Relaxed structures from a DFT study of F on O's site in a stack of amorphous SiO2 between Ru(0001) electrodes with 1.1 more O per nm²

They can include metastable forms and reference structures, such as a clean host or a free molecule. Learned potentials proposed many of the starting structures, and made any amorphous part.

A periodic cell (FO73Ru75Si36), relaxed in r2SCAN:
185
Lattice="9.7515 0 0 0.3751 9.7442 0 0.5397 -0.2174 29.5115" pbc="T T T"
Ru 2.285 1.203 0.008
Ru 4.934 1.877 0.002
Ru 7.561 2.51 0.046
Ru 0.41 3.165 0.013
Ru 3.095 3.815 0.031
Ru 8.335 5.069 0.007
Ru 1.25 5.756 0.045
Ru 3.792 6.335 0.018
Ru 9.456 0.507 0.062
Ru 5.71 4.449 0.05
Ru 6.467 7.011 0.061
Ru 9.092 7.696 0.067
Ru 1.949 8.369 0.095
Ru 4.587 8.93 0.054
Ru 7.215 9.615 0.063
Ru 1.198 0.131 2.11
Ru 3.821 0.765 2.072
Ru 6.449 1.419 2.065
Ru 9.085 2.058 2.095
Ru 1.949 2.717 2.054
Ru 4.574 3.355 2.071
Ru 7.202 4.014 2.088
Ru 9.829 4.655 2.091
Ru 2.707 5.305 2.117
Ru 5.33 5.961 2.082
Ru 7.944 6.611 2.093
Ru 0.794 7.237 2.132
Ru 3.471 7.895 2.122
Ru 6.089 8.554 2.109
Ru 8.716 9.206 2.107
Ru 9.461 0.562 4.239
Ru 2.348 1.212 4.234
Ru 4.969 1.848 4.229
Ru 7.585 2.499 4.242
Ru 0.466 3.151 4.248
Ru 3.088 3.792 4.24
Ru 5.715 4.449 4.241
Ru 8.345 5.096 4.239
Ru 1.213 5.734 4.242
Ru 3.849 6.394 4.244
Ru 1.962 8.343 4.235
Ru 4.594 9.002 4.238
Ru 7.211 9.652 4.244
Ru 6.465 7.039 4.255
Ru 9.092 7.694 4.255
Ru 1.218 0.116 6.372
Ru 3.841 0.767 6.378
Ru 6.462 1.419 6.407
Ru 9.094 2.068 6.381
Ru 1.964 2.715 6.385
Ru 4.595 3.366 6.389
Ru 7.212 4.018 6.384
Ru 9.834 4.664 6.391
Ru 2.716 5.316 6.397
Ru 5.337 5.962 6.396
Ru 7.971 6.595 6.376
Ru 0.859 7.265 6.37
Ru 3.464 7.921 6.381
Ru 6.084 8.562 6.382
Ru 8.725 9.222 6.367
Ru 6.856 -0.063 8.436
Ru 9.486 0.588 8.427
Ru 2.348 1.21 8.445
Ru 4.962 1.864 8.441
Ru 7.581 2.479 8.435
Ru 0.502 3.136 8.44
Ru 3.086 3.804 8.442
Ru 5.688 4.426 8.441
Ru 1.269 5.745 8.437
Ru 3.831 6.406 8.444
Ru 6.501 7.076 8.448
Ru 9.077 7.738 8.403
Ru 1.988 8.36 8.44
Ru 4.561 8.997 8.441
Ru 8.341 5.066 8.477
O 7.932 7.831 10.162
O 8.328 5.169 10.516
Si 8.352 6.621 11.153
O 9.843 6.905 11.857
O 7.287 6.739 12.413
F 4.644 6.878 12.362
O 2.907 0.347 12.723
O 5.944 9.063 12.79
Si 5.99 7.425 12.988
Si 0.795 6.77 13.265
Si 4.4 0.211 13.423
O 1.753 5.395 13.351
O 1.733 8.036 13.674
O 4.896 1.707 13.861
O 4.361 4.42 13.998
Si 2.617 9.307 14.024
Si 2.832 4.857 14.39
O 9.38 6.735 14.398
O 9.903 2.677 14.537
O 5.906 7.068 14.559
Si 4.492 2.97 14.74
O 7.751 4.41 14.717
O 4.113 9.092 14.685
O 2.708 3.102 14.93
O 1.535 0.592 15.067
Si 1.386 2.133 15.429
Si 8.568 5.758 15.358
Si 8.836 3.458 15.471
O 2.75 5.806 15.656
O 5.221 2.964 16.148
O 9.656 4.77 16.078
Si 6.133 7.133 16.141
O 7.612 6.514 16.39
O 8.474 2.451 16.7
O 6.18 8.641 16.703
O 4.993 6.248 16.906
O 1.228 2.459 17.006
Si 3.371 6.385 17.03
O 3.054 7.956 17.276
Si 5.591 2.666 17.731
O 6.255 1.2 17.867
Si 9.597 2.619 17.919
Si 6.201 9.413 18.124
O 2.632 5.583 18.225
O 6.613 3.742 18.32
O 4.176 2.809 18.483
O 9.213 4.03 18.623
Si 3.404 8.587 18.748
O 4.709 9.507 18.715
O 9.697 1.526 19.093
O 7.135 8.622 19.16
O 2.189 9.52 19.155
Si 7.748 4.405 19.262
O 7.379 5.971 19.262
O 3.711 7.331 19.748
Si 2.84 5.947 19.818
Si 1.213 1.01 19.997
Si 3.674 3.043 20.007
O 2.26 2.25 20.146
Si 7.576 7.362 20.07
O 9.153 7.51 20.329
O 3.521 4.613 20.38
O 1.596 6.291 20.75
O 7.783 3.795 20.752
O 4.858 2.58 21.005
O 0.741 0.39 21.388
Si 10.017 6.802 21.501
O 6.782 7.257 21.471
O 9.301 5.49 22.106
Si 8.446 4.115 22.197
O 3.582 1.004 22.457
Si 4.655 2.213 22.571
O 9.363 2.881 22.709
O 10.167 7.92 22.651
Si 1.235 9.319 22.791
Si 6.665 7.856 22.983
O 7.705 9.126 23.047
O 7.239 4.301 23.235
O 5.175 8.442 23.154
O 2.663 8.697 23.185
O 5.959 1.603 23.271
O 4.106 3.485 23.403
Si 4.012 9.492 23.484
O 0.557 0.708 23.909
Si 6.926 0.583 24.077
Si 9.495 2.096 24.145
O 6.912 6.712 24.095
Si 7.008 5.162 24.592
O 8.061 1.554 24.652
O 3.747 0.458 24.921
Si 4.145 4.103 24.916
O 3.202 5.385 25.073
O 10.093 3.115 25.24
O 5.654 4.582 25.254
O 6.64 9.466 25.253
O 8.212 4.943 25.625
O 3.585 2.935 25.914
Si 9.604 4.349 26.238
O 0.891 5.597 26.167
Si 3.789 1.381 26.252
O 2.698 7.665 26.292
Si 2.441 6.044 26.367
Si 6.318 9.512 26.84
O 5.258 1.279 26.991
O 2.702 0.582 27.177
O 5.028 8.539 27.229
Si 3.313 8.639 27.485
O 7.679 9.218 27.576
O 9.435 3.772 27.734
O 3.011 5.446 27.767

A periodic cell (FO73Ru75Si36, net moment 1 μB), relaxed in r2SCAN:
185
Lattice="9.7515 0 0 0.3751 9.7442 0 0.5397 -0.2174 29.5115" pbc="T T T"
Ru 9.451 0.512 0.03
Ru 7.561 2.526 0.013
Ru 3.085 3.831 -0.003
Ru 5.706 4.46 0.018
Ru 1.245 5.767 0.02
Ru 6.46 7.022 0.032
Ru 9.088 7.706 0.038
Ru 4.583 8.937 0.027
Ru 7.211 9.622 0.043
Ru 1.945 8.383 0.068
Ru 3.816 0.776 2.039
Ru 6.441 1.43 2.032
Ru 1.945 2.727 2.023
Ru 4.569 3.364 2.035
Ru 1.192 0.14 2.077
Ru 9.079 2.068 2.064
Ru 7.194 4.023 2.058
Ru 9.823 4.663 2.063
Ru 2.701 5.312 2.086
Ru 5.327 5.969 2.051
Ru 7.938 6.623 2.066
Ru 0.788 7.247 2.102
Ru 3.464 7.906 2.091
Ru 6.084 8.563 2.081
Ru 8.711 9.215 2.078
Ru 9.455 0.571 4.207
Ru 2.343 1.221 4.201
Ru 4.962 1.857 4.194
Ru 7.578 2.505 4.21
Ru 0.46 3.158 4.215
Ru 3.083 3.8 4.206
Ru 5.707 4.455 4.209
Ru 8.338 5.104 4.205
Ru 1.207 5.744 4.209
Ru 3.842 6.402 4.21
Ru 6.456 7.048 4.224
Ru 9.086 7.703 4.226
Ru 1.955 8.353 4.205
Ru 4.586 9.013 4.205
Ru 7.204 9.661 4.214
Ru 1.21 0.124 6.342
Ru 3.833 0.776 6.349
Ru 7.963 6.6 6.339
Ru 0.854 7.271 6.338
Ru 6.072 8.572 6.349
Ru 8.717 9.231 6.337
Ru 6.453 1.427 6.377
Ru 9.086 2.077 6.35
Ru 1.954 2.725 6.353
Ru 4.585 3.37 6.363
Ru 7.205 4.024 6.351
Ru 9.828 4.672 6.358
Ru 2.708 5.323 6.367
Ru 5.322 5.967 6.356
Ru 3.456 7.926 6.351
Ru 9.479 0.593 8.394
Ru 2.337 1.22 8.41
Ru 4.953 1.874 8.408
Ru 7.575 2.489 8.405
Ru 0.488 3.148 8.407
Ru 3.075 3.808 8.409
Ru 5.68 4.428 8.409
Ru 8.322 5.079 8.432
Ru 1.255 5.756 8.407
Ru 3.823 6.414 8.41
Ru 6.491 7.099 8.402
Ru 9.069 7.746 8.367
Ru 1.974 8.369 8.407
Ru 4.545 9.005 8.409
Ru 7.226 9.671 8.412
O 7.812 7.866 10.045
O 8.142 5.236 10.409
Si 8.179 6.675 11.12
O 9.653 6.945 11.773
O 7.062 6.793 12.285
F 4.469 6.755 12.393
O 5.647 9.038 12.681
O 2.71 0.528 12.905
Si 5.776 7.432 12.967
O 1.679 5.548 13.214
Si 0.672 6.832 13.179
Si 4.238 0.244 13.492
O 1.542 8.157 13.454
O 4.975 1.629 13.902
Si 2.431 9.304 14.104
O 3.948 4.162 14.173
O 9.271 6.743 14.329
Si 2.494 4.908 14.486
O 5.866 7.107 14.53
O 7.958 4.297 14.646
O 3.957 9.005 14.671
O 0.434 2.619 14.751
Si 4.392 2.773 14.912
O 1.23 0.285 15.294
Si 8.574 5.708 15.331
O 3.05 2.117 15.52
Si 9.037 3.439 15.531
O 2.717 6.194 15.474
Si 1.496 1.827 15.721
O 5.433 3.013 16.126
Si 6.095 7.115 16.117
O 9.697 4.839 16.151
O 7.535 6.408 16.327
O 6.194 8.612 16.72
O 8.52 2.486 16.76
O 4.926 6.28 16.877
Si 3.309 6.529 16.924
O 1.222 2.288 17.26
O 3.072 8.089 17.287
Si 5.654 2.661 17.697
O 6.308 1.186 17.869
Si 9.566 2.564 18.042
O 2.562 5.693 18.109
Si 6.223 9.413 18.124
O 4.211 2.759 18.432
O 6.622 3.719 18.413
O 9.235 4.005 18.723
Si 3.428 8.636 18.771
O 4.752 9.531 18.773
O 7.156 8.624 19.174
O 2.202 9.537 19.229
O 9.605 1.503 19.267
Si 7.761 4.402 19.308
O 7.426 5.975 19.289
Si 2.818 5.97 19.706
O 3.707 7.34 19.731
Si 3.673 3.047 19.924
Si 1.208 1.024 20.05
Si 7.599 7.373 20.076
O 2.263 2.265 20.153
O 3.507 4.626 20.236
O 9.164 7.551 20.382
O 1.598 6.28 20.704
O 7.77 3.828 20.822
O 4.837 2.627 20.983
O 0.804 0.413 21.474
Si 10.06 6.809 21.5
O 6.798 7.261 21.487
O 9.347 5.508 22.147
Si 8.494 4.135 22.223
O 3.593 1.031 22.482
Si 4.668 2.242 22.532
O 9.42 2.894 22.725
O 10.237 7.904 22.68
Si 1.275 9.315 22.842
Si 6.701 7.871 22.98
O 7.749 9.136 23.063
O 5.981 1.621 23.225
O 5.223 8.483 23.185
O 7.318 4.303 23.309
O 2.703 8.713 23.281
O 4.147 3.501 23.416
Si 4.051 9.522 23.5
Si 6.947 0.62 24.044
O 0.566 0.696 23.977
Si 9.518 2.1 24.148
O 6.942 6.743 24.121
O 8.067 1.594 24.647
Si 7.045 5.198 24.62
O 3.796 0.493 24.948
Si 4.186 4.127 24.911
O 3.222 5.398 25.075
O 10.098 3.125 25.264
O 5.681 4.625 25.281
O 6.66 9.534 25.252
O 8.222 4.992 25.701
O 3.63 2.976 25.946
Si 9.614 4.355 26.247
O 0.919 5.591 26.218
Si 3.82 1.42 26.26
O 2.71 7.675 26.297
Si 2.466 6.051 26.361
Si 6.338 9.535 26.822
O 5.275 1.296 27.049
O 2.725 0.613 27.186
O 5.044 8.56 27.227
Si 3.331 8.665 27.46
O 7.686 9.202 27.572
O 9.444 3.759 27.751
O 3.05 5.466 27.774
Ru 2.817 0.993 29.49
Ru 5.465 1.665 29.471
Ru 0.938 2.961 29.494
Ru 8.868 4.863 29.497
Ru 4.322 6.133 29.503

A periodic cell (FO73Ru75Si36), relaxed in r2SCAN:
185
Lattice="9.7515 0 0 0.3751 9.7442 0 0.5397 -0.2174 29.5115" pbc="T T T"
Ru 9.42 0.501 0.048
Ru 7.524 2.504 0.038
Ru 0.372 3.164 0
Ru 3.056 3.813 0.021
Ru 5.677 4.445 0.037
Ru 1.217 5.754 0.032
Ru 3.756 6.337 0.006
Ru 6.43 7.005 0.048
Ru 4.556 8.927 0.039
Ru 9.055 7.693 0.052
Ru 1.917 8.37 0.072
Ru 7.182 9.611 0.055
Ru 1.912 2.712 2.043
Ru 1.16 0.123 2.092
Ru 3.783 0.759 2.058
Ru 6.409 1.413 2.054
Ru 9.047 2.052 2.083
Ru 4.536 3.351 2.059
Ru 7.164 4.008 2.075
Ru 9.792 4.65 2.079
Ru 2.669 5.3 2.104
Ru 5.293 5.956 2.07
Ru 7.907 6.605 2.079
Ru 0.757 7.234 2.116
Ru 3.433 7.892 2.104
Ru 6.05 8.548 2.097
Ru 8.678 9.199 2.094
Ru 9.419 0.553 4.226
Ru 2.306 1.204 4.22
Ru 4.926 1.842 4.215
Ru 7.543 2.491 4.229
Ru 0.424 3.143 4.233
Ru 3.047 3.785 4.227
Ru 5.674 4.439 4.228
Ru 8.304 5.089 4.225
Ru 1.171 5.73 4.229
Ru 3.807 6.387 4.23
Ru 6.423 7.031 4.241
Ru 9.051 7.688 4.243
Ru 1.92 8.335 4.224
Ru 4.55 8.995 4.224
Ru 7.17 9.643 4.232
Ru 1.173 0.108 6.362
Ru 3.795 0.758 6.365
Ru 6.417 1.41 6.394
Ru 9.05 2.059 6.368
Ru 1.918 2.706 6.372
Ru 4.548 3.357 6.377
Ru 7.167 4.009 6.366
Ru 9.792 4.655 6.376
Ru 2.671 5.308 6.383
Ru 5.289 5.952 6.378
Ru 7.928 6.589 6.362
Ru 0.81 7.258 6.365
Ru 3.418 7.911 6.367
Ru 6.035 8.554 6.366
Ru 8.68 9.209 6.36
Ru 9.437 0.573 8.417
Ru 2.299 1.201 8.433
Ru 4.917 1.855 8.427
Ru 7.531 2.468 8.421
Ru 0.457 3.127 8.426
Ru 3.034 3.796 8.43
Ru 5.641 4.412 8.426
Ru 8.285 5.046 8.448
Ru 1.224 5.74 8.425
Ru 3.783 6.398 8.432
Ru 6.449 7.074 8.43
Ru 9.026 7.719 8.41
Ru 1.939 8.349 8.431
Ru 4.51 8.984 8.429
Ru 7.176 9.669 8.42
O 7.78 7.763 10.147
O 8.132 5.075 10.486
Si 8.136 6.523 11.119
O 9.576 6.82 11.88
O 6.942 6.598 12.304
O 5.574 8.923 12.642
O 2.736 0.582 12.847
F 4.343 6.527 13.033
Si 5.901 7.421 13.117
O 1.889 5.637 13.175
Si 0.735 6.843 13.171
Si 4.236 0.238 13.436
O 1.598 8.194 13.37
O 5.01 1.589 13.891
O 4.139 4.169 14.015
Si 3.266 5.507 13.976
Si 2.424 9.379 14.034
O 9.489 6.796 14.451
O 3.937 9.023 14.62
O 0.455 2.746 14.717
O 6.09 7.248 14.673
O 8.009 4.472 14.764
Si 4.446 2.782 14.859
O 1.241 0.378 15.217
O 3.018 2.308 15.398
O 3.058 6.179 15.402
Si 8.751 5.81 15.465
Si 9.081 3.527 15.564
Si 1.496 1.918 15.668
O 5.446 3.013 16.099
O 9.833 4.861 16.227
Si 6.304 7.223 16.275
O 7.769 6.583 16.469
O 8.55 2.529 16.744
O 6.289 8.727 16.822
O 5.13 6.327 16.945
Si 3.51 6.553 16.917
O 1.244 2.318 17.222
O 3.211 8.11 17.229
Si 5.676 2.733 17.7
O 6.353 1.281 17.96
Si 9.594 2.592 18.038
O 2.691 5.707 18.03
Si 6.256 9.516 18.239
O 6.642 3.832 18.346
O 4.227 2.829 18.41
O 9.247 4.026 18.724
Si 3.464 8.669 18.743
O 4.372 -0.12 18.791
O 2.189 9.525 19.144
O 9.629 1.508 19.233
Si 7.774 4.449 19.309
O 7.446 6.028 19.307
O 7.127 8.691 19.297
Si 2.855 5.995 19.655
O 3.761 7.36 19.677
Si 3.682 3.059 19.919
Si 1.226 1.004 20.018
O 2.286 2.243 20.102
Si 7.606 7.406 20.143
O 3.483 4.638 20.216
O 9.176 7.604 20.378
O 1.606 6.348 20.586
O 7.757 3.836 20.799
O 4.845 2.65 20.969
O 0.836 0.378 21.428
Si 10.088 6.824 21.459
O 6.832 7.236 21.551
O 9.401 5.487 22.05
Si 8.506 4.143 22.202
O 3.63 1.021 22.441
Si 4.686 2.247 22.528
O 9.416 2.893 22.697
O 10.271 7.888 22.659
Si 1.294 9.31 22.826
Si 6.718 7.877 23.041
O 7.771 9.139 23.087
O 6.018 1.633 23.187
O 5.235 8.487 23.19
O 7.339 4.36 23.277
O 2.724 8.721 23.257
O 4.15 3.498 23.406
Si 4.068 9.536 23.498
O 0.566 0.703 23.93
Si 6.956 0.637 24.056
Si 9.529 2.111 24.135
O 6.949 6.752 24.178
O 8.08 1.613 24.642
Si 7.058 5.192 24.634
O 3.791 0.538 24.919
Si 4.184 4.127 24.912
O 3.253 5.421 25.066
O 10.129 3.132 25.232
O 6.271 -0.181 25.25
O 5.696 4.587 25.26
O 8.24 4.961 25.689
O 3.604 2.985 25.932
Si 9.645 4.353 26.243
O 0.93 5.6 26.162
Si 3.798 1.43 26.265
O 2.707 7.689 26.283
Si 2.473 6.066 26.354
Si 5.945 -0.19 26.834
O 5.254 1.315 27.037
O 2.698 0.612 27.162
O 5.028 8.573 27.207
Si 3.315 8.67 27.47
O 7.676 9.235 27.567
O 9.486 3.766 27.739
O 3.026 5.472 27.767
Ru 2.787 0.985 29.508
Ru 5.437 1.656 29.497
Ru 8.841 4.848 29.507

A periodic cell (FO73Ru75Si36, net moment 1 μB), relaxed in r2SCAN:
185
Lattice="9.7515 0 0 0.3751 9.7442 0 0.5397 -0.2174 29.5115" pbc="T T T"
Ru 9.47 0.496 0.023
Ru 7.58 2.508 0.008
Ru 5.726 4.445 0.01
Ru 1.265 5.753 0.013
Ru 6.48 7.005 0.022
Ru 9.106 7.69 0.03
Ru 4.602 8.923 0.018
Ru 7.23 9.608 0.033
Ru 1.965 8.368 0.063
Ru 3.836 0.76 2.032
Ru 6.461 1.414 2.025
Ru 1.965 2.713 2.019
Ru 4.589 3.35 2.03
Ru 7.214 4.007 2.05
Ru 5.347 5.953 2.042
Ru 1.211 0.124 2.072
Ru 9.099 2.052 2.056
Ru 9.843 4.647 2.056
Ru 2.722 5.297 2.078
Ru 7.958 6.606 2.057
Ru 0.807 7.231 2.095
Ru 3.485 7.89 2.083
Ru 6.104 8.547 2.072
Ru 8.73 9.199 2.069
Ru 9.475 0.555 4.199
Ru 2.363 1.205 4.195
Ru 4.982 1.841 4.188
Ru 7.598 2.489 4.202
Ru 0.479 3.142 4.207
Ru 3.104 3.784 4.2
Ru 5.727 4.438 4.202
Ru 8.358 5.088 4.197
Ru 1.227 5.728 4.201
Ru 3.863 6.386 4.203
Ru 6.476 7.032 4.215
Ru 9.106 7.687 4.218
Ru 1.976 8.337 4.197
Ru 4.606 8.997 4.198
Ru 7.224 9.645 4.206
Ru 1.23 0.108 6.334
Ru 3.854 0.759 6.344
Ru 9.106 2.061 6.343
Ru 1.974 2.708 6.345
Ru 7.226 4.007 6.343
Ru 9.85 4.655 6.349
Ru 5.343 5.95 6.348
Ru 7.985 6.584 6.33
Ru 0.876 7.254 6.328
Ru 3.477 7.91 6.343
Ru 6.093 8.556 6.341
Ru 8.738 9.215 6.328
Ru 6.474 1.41 6.37
Ru 4.605 3.353 6.357
Ru 2.729 5.307 6.359
Ru 9.498 0.577 8.386
Ru 2.356 1.203 8.403
Ru 4.973 1.857 8.401
Ru 7.596 2.471 8.398
Ru 0.508 3.133 8.4
Ru 3.093 3.792 8.402
Ru 5.702 4.411 8.402
Ru 8.337 5.061 8.422
Ru 1.275 5.741 8.4
Ru 3.841 6.395 8.4
Ru 6.512 7.083 8.39
Ru 9.093 7.728 8.357
Ru 1.993 8.351 8.399
Ru 4.565 8.988 8.403
Ru 7.248 9.652 8.404
O 7.853 7.858 10.028
O 8.086 5.211 10.397
Si 8.157 6.648 11.105
O 9.634 6.88 11.781
O 7.001 6.823 12.234
O 5.565 9.108 12.6
O 2.62 0.512 12.888
F 3.984 6.431 13.061
Si 0.632 6.784 13.197
Si 6.68 8.066 13.225
O 1.631 5.49 13.259
Si 4.151 0.242 13.469
O 1.515 8.103 13.489
O 4.873 1.621 13.93
Si 3.095 5.499 13.97
O 3.915 4.119 14.102
Si 2.368 9.3 14.107
O 9.235 6.733 14.345
O 6.087 7.384 14.578
O 7.898 4.355 14.739
O 3.896 9.024 14.673
O 0.378 2.661 14.772
Si 4.307 2.778 14.925
O 1.161 0.299 15.282
Si 8.584 5.736 15.413
O 2.812 6.14 15.425
O 2.942 2.211 15.54
Si 8.991 3.468 15.573
Si 1.412 1.838 15.734
O 5.355 3.022 16.134
O 9.702 4.841 16.195
Si 6.207 7.255 16.174
O 7.614 6.495 16.435
O 8.447 2.509 16.787
O 4.999 6.378 16.813
O 6.269 8.718 16.84
Si 3.376 6.551 16.867
O 3.062 8.099 17.238
O 1.134 2.262 17.284
Si 5.592 2.736 17.718
O 6.272 1.287 17.998
O 2.646 5.692 18.045
Si 9.489 2.575 18.072
Si 6.179 9.514 18.237
O 4.143 2.832 18.436
O 6.542 3.839 18.394
O 9.164 4.026 18.74
Si 3.368 8.671 18.725
O 4.281 -0.128 18.754
O 2.112 9.55 19.152
O 9.536 1.528 19.309
Si 7.697 4.465 19.314
O 7.393 6.048 19.312
O 7.023 8.715 19.349
Si 2.794 6.002 19.651
O 3.673 7.383 19.694
Si 3.609 3.081 19.934
Si 1.163 1.023 20.033
Si 7.534 7.421 20.149
O 2.22 2.261 20.15
O 3.421 4.657 20.257
O 9.097 7.639 20.422
O 1.521 6.342 20.569
O 7.692 3.879 20.826
O 4.787 2.666 20.98
O 0.816 0.383 21.456
Si 10.035 6.841 21.462
O 6.769 7.214 21.568
O 9.35 5.517 22.095
Si 8.473 4.162 22.204
O 3.605 1.021 22.474
Si 4.664 2.246 22.523
O 9.398 2.908 22.685
O 10.261 7.889 22.676
Si 1.278 9.312 22.838
Si 6.693 7.866 23.043
O 7.751 9.127 23.082
O 6.003 1.627 23.169
O 5.218 8.484 23.242
O 7.336 4.341 23.328
O 2.702 8.725 23.309
O 4.152 3.484 23.442
Si 4.05 9.535 23.52
O 0.555 0.714 23.947
Si 6.951 0.64 24.027
Si 9.514 2.121 24.113
O 6.941 6.759 24.202
O 8.066 1.621 24.627
Si 7.055 5.202 24.658
Si 4.195 4.127 24.928
O 3.795 0.538 24.951
O 3.246 5.412 25.069
O 6.279 -0.162 25.249
O 10.107 3.145 25.224
O 5.694 4.605 25.304
O 8.23 4.986 25.736
O 3.624 2.997 25.979
Si 9.639 4.355 26.238
O 0.935 5.598 26.199
Si 3.821 1.439 26.279
O 2.722 7.687 26.289
Si 2.481 6.062 26.351
Si 5.972 -0.189 26.82
O 5.278 1.311 27.066
O 2.731 0.616 27.195
O 5.058 8.57 27.214
Si 3.347 8.667 27.457
O 7.701 9.217 27.557
O 9.496 3.747 27.74
O 3.058 5.476 27.764
Ru 2.835 0.979 29.488
Ru 5.483 1.651 29.465
Ru 0.959 2.947 29.486
Ru 3.645 3.598 29.505
Ru 8.889 4.846 29.487
Ru 4.341 6.118 29.494

A periodic cell (FO73Ru75Si36, net moment 1 μB), relaxed in r2SCAN:
185
Lattice="9.7515 0 0 0.3751 9.7442 0 0.5397 -0.2174 29.5115" pbc="T T T"
Ru 9.467 0.543 0.031
Ru 7.579 2.559 0.012
Ru 5.721 4.49 0.019
Ru 1.26 5.797 0.022
Ru 6.477 7.054 0.033
Ru 9.105 7.737 0.04
Ru 4.598 8.968 0.03
Ru 7.226 9.653 0.044
Ru 1.961 8.411 0.072
Ru 3.832 0.808 2.04
Ru 6.458 1.463 2.032
Ru 1.961 2.759 2.023
Ru 4.585 3.395 2.035
Ru 1.208 0.172 2.08
Ru 9.096 2.099 2.064
Ru 7.211 4.054 2.059
Ru 9.839 4.695 2.064
Ru 2.718 5.344 2.087
Ru 5.343 6 2.052
Ru 7.955 6.654 2.068
Ru 0.804 7.278 2.104
Ru 3.481 7.937 2.093
Ru 6.101 8.595 2.083
Ru 8.728 9.248 2.079
Ru 9.473 0.604 4.207
Ru 2.36 1.254 4.202
Ru 4.98 1.89 4.196
Ru 7.596 2.538 4.211
Ru 0.477 3.191 4.217
Ru 3.101 3.832 4.208
Ru 5.724 4.488 4.21
Ru 8.355 5.137 4.207
Ru 1.224 5.776 4.211
Ru 3.86 6.434 4.212
Ru 6.473 7.08 4.225
Ru 9.103 7.735 4.227
Ru 1.973 8.385 4.206
Ru 4.603 9.045 4.207
Ru 7.221 9.695 4.215
Ru 1.229 0.157 6.342
Ru 7.981 6.632 6.341
Ru 0.874 7.304 6.337
Ru 8.735 9.266 6.334
Ru 3.852 0.809 6.352
Ru 6.472 1.461 6.378
Ru 9.104 2.111 6.352
Ru 1.973 2.758 6.354
Ru 4.603 3.403 6.364
Ru 7.224 4.057 6.354
Ru 9.845 4.705 6.361
Ru 2.727 5.356 6.37
Ru 5.342 6 6.36
Ru 3.474 7.96 6.353
Ru 6.091 8.606 6.351
Ru 6.874 -0.04 8.414
Ru 9.498 0.628 8.394
Ru 2.357 1.253 8.411
Ru 4.971 1.907 8.409
Ru 7.597 2.524 8.407
Ru 0.504 3.181 8.409
Ru 3.096 3.842 8.411
Ru 5.697 4.463 8.411
Ru 8.343 5.117 8.441
Ru 1.273 5.79 8.409
Ru 3.842 6.445 8.413
Ru 6.512 7.132 8.403
Ru 9.089 7.782 8.36
Ru 1.994 8.403 8.408
Ru 4.564 9.04 8.41
O 7.852 7.932 10.046
O 8.19 5.31 10.422
Si 8.262 6.754 11.118
O 9.744 7.025 11.753
F 4.679 6.829 12.013
O 7.213 6.909 12.341
O 5.663 9.091 12.706
O 2.722 0.552 12.933
Si 5.835 7.481 12.88
O 1.674 5.542 13.208
Si 0.695 6.848 13.19
Si 4.248 0.27 13.532
O 1.588 8.15 13.542
O 4.996 1.641 13.947
O 3.907 4.093 14.083
Si 3.083 5.508 14.064
Si 2.435 9.353 14.146
O 9.276 6.766 14.312
O 5.729 7.056 14.428
O 8.029 4.301 14.605
O 3.957 9.051 14.722
O 0.584 2.785 14.806
Si 4.398 2.802 14.926
O 1.221 0.365 15.305
Si 8.564 5.735 15.306
O 3.099 2.148 15.602
Si 9.101 3.504 15.554
O 2.584 5.887 15.58
Si 1.543 1.888 15.772
Si 6.006 7.109 16.019
O 5.441 3.11 16.123
O 9.638 4.92 16.227
O 7.449 6.42 16.222
O 6.139 8.608 16.61
O 8.577 2.497 16.741
O 4.862 6.269 16.811
Si 3.233 6.409 16.945
O 1.26 2.308 17.318
O 2.953 7.977 17.271
Si 5.646 2.677 17.679
O 6.249 1.173 17.787
Si 6.175 9.391 18.027
Si 9.581 2.566 18.058
O 2.554 5.596 18.176
O 4.217 2.796 18.44
O 6.652 3.683 18.413
Si 3.373 8.583 18.721
O 4.695 9.48 18.656
O 9.248 3.997 18.755
O 7.117 8.6 19.075
O 2.176 9.513 19.198
O 9.594 1.488 19.267
Si 7.766 4.395 19.311
O 7.425 5.968 19.268
O 3.685 7.321 19.718
Si 2.804 5.944 19.755
Si 3.67 3.042 19.936
Si 1.206 1.004 20.032
Si 7.574 7.386 20.026
O 2.269 2.238 20.138
O 3.491 4.609 20.317
O 9.135 7.576 20.365
O 1.574 6.29 20.726
O 7.747 3.835 20.83
O 4.837 2.598 20.984
O 6.76 7.301 21.433
O 0.813 0.403 21.462
Si 10.025 6.834 21.494
O 9.3 5.538 22.141
Si 8.48 4.146 22.224
O 3.564 1.049 22.506
Si 4.654 2.246 22.539
O 9.426 2.917 22.718
O 10.211 7.924 22.677
Si 1.268 9.324 22.84
Si 6.682 7.884 22.94
O 7.73 9.147 23.036
O 5.958 1.623 23.244
O 5.207 8.493 23.172
O 7.312 4.289 23.322
O 2.688 8.713 23.293
O 4.148 3.523 23.407
Si 4.036 9.527 23.506
Si 6.941 0.619 24.036
O 0.569 0.719 23.965
Si 9.513 2.117 24.139
O 6.933 6.746 24.07
O 8.065 1.595 24.628
Si 7.039 5.215 24.609
Si 4.184 4.143 24.904
O 3.798 0.481 24.961
O 3.214 5.41 25.074
O 6.673 9.524 25.25
O 10.077 3.145 25.262
O 5.674 4.653 25.279
O 8.216 5.03 25.695
O 3.635 2.983 25.932
Si 9.603 4.38 26.244
O 0.917 5.608 26.222
Si 3.83 1.43 26.257
O 2.716 7.69 26.3
Si 2.466 6.066 26.362
Si 5.973 -0.197 26.819
O 5.289 1.311 27.037
O 2.737 0.632 27.194
O 5.053 8.576 27.233
Si 3.339 8.682 27.461
O 7.694 9.219 27.575
O 9.433 3.784 27.75
O 3.054 5.482 27.774
Ru 2.835 1.022 29.492
Ru 5.481 1.696 29.472
Ru 0.954 2.991 29.495
Ru 3.64 3.645 29.508
Ru 8.883 4.893 29.498
Ru 4.337 6.163 29.505
